Relaxed crystal structures

AgInSeS (I212121), relaxed in r2SCAN+rVV10:
{"group": "I2_12_12_1", "cell": {"a": 5.762, "b": 5.793, "c": 12.337}, "sites": [["Ag", "4b", 0.25, 0.0367, 0], ["In", "4a", 0.7461, 0, 0.25], ["Se", "4c", 0, 0.25, 0.3784], ["S", "4c", 0, 0.25, 0.8669]]}

Ag2HgSnSe2S2 (P1), relaxed in r2SCAN+rVV10:
{"group": "P1", "cell": {"a": 7.13, "b": 6.064, "c": 5.883, "alpha": 90.47, "beta": 114.58, "gamma": 64.29}, "sites": [["Ag", "1a", 0.4924, 0.74, 0.285], ["Hg", "1a", 0.4324, 0.315, 0.7001], ["Ag", "1a", -0.0415, 0.5426, -0.1303], ["Sn", "1a", -0.0399, 1.0265, 0.4231], ["Se", "1a", 0.2323, 0.1006, 0.8282], ["Se", "1a", 0.7269, 0.4187, 0.0728], ["S", "1a", 0.1836, 0.6608, 0.2965], ["S", "1a", 0.7086, 0.9488, 0.5513]]}
